Relaxed crystal structures

BaSi(PO4)2 (C2/m), relaxed in HSE06:
{"group": "C2/m", "cell": {"a": 7.967, "b": 4.962, "c": 7.673, "beta": 94.17}, "sites": [["Ba", "2a", 0, 0, 0], ["Si", "2c", 0, 0, 0.5], ["P", "4i", 0.3628, 0, 0.6912], ["O", "4i", 0.2139, 0, 0.557], ["O", "4i", 0.3193, 0, 0.8798], ["O", "8j", 0.028, 0.2476, 0.3361]]}

BaWO4 (I41/amd), relaxed in HSE06:
{"group": "I4_1/amd", "origin": 2, "cell": {"a": 8.048, "c": 7.181}, "sites": [["Ba", "4a", 0, 0.75, 0.125], ["W", "4b", 0, 0.25, 0.375], ["O", "16h", 0, 0.0759, 0.2237]]}

BaWO4 (I-42m), relaxed in HSE06:
{"group": "I-42m", "cell": {"a": 5.66, "c": 7.118}, "sites": [["W", "2a", 0, 0, 0], ["Ba", "2b", 0, 0, 0.5], ["O", "8i", 0.1786, 0.1786, 0.1473]]}

RaBaW2O8 (I-4), relaxed in HSE06:
{"group": "I-4", "cell": {"a": 5.707, "c": 12.927}, "sites": [["W", "2a", 0, 0, 0], ["Ba", "2b", 0, 0, 0.5], ["W", "2c", 0, 0.5, 0.25], ["Ra", "2d", 0, 0.5, 0.75], ["O", "8g", 0.2277, 0.1233, 0.0762], ["O", "8g", 0.769, 0.3864, 0.1727]]}

Ba3WO6 (I4/m), relaxed in HSE06:
{"group": "I4/m", "cell": {"a": 6.134, "c": 8.924}, "sites": [["W", "2a", 0, 0, 0], ["Ba", "2b", 0, 0, 0.5], ["Ba", "4d", 0, 0.5, 0.25], ["O", "4e", 0, 0, 0.2163], ["O", "8h", 0.1373, 0.2813, 0]]}

RaBa2WO6 (I4/m), relaxed in HSE06:
{"group": "I4/m", "cell": {"a": 6.185, "c": 9.036}, "sites": [["W", "2a", 0, 0, 0], ["Ra", "2b", 0, 0, 0.5], ["Ba", "4d", 0, 0.5, 0.25], ["O", "4e", 0, 0, 0.2139], ["O", "8h", 0.1252, 0.2842, 0]]}

BaW2O7 (P-6m2), relaxed in HSE06:
{"group": "P-6m2", "cell": {"a": 6.499, "c": 8.237}, "sites": [["Ba", "1a", 0, 0, 0], ["W", "2h", "1/3", "2/3", 0.2717], ["O", "1d", "1/3", "2/3", 0.5], ["O", "6n", 0.1883, 0.8117, 0.1987]]}

BaW2O7 (R-3m), relaxed in HSE06:
{"group": "R-3m", "cell": {"a": 6.676, "c": 23.808}, "sites": [["Ba", "3a", 0, 0, 0], ["W", "6c", 0, 0, 0.421], ["O", "3b", 0, 0, 0.5], ["O", "18h", 0.1414, 0.8586, 0.6039]]}
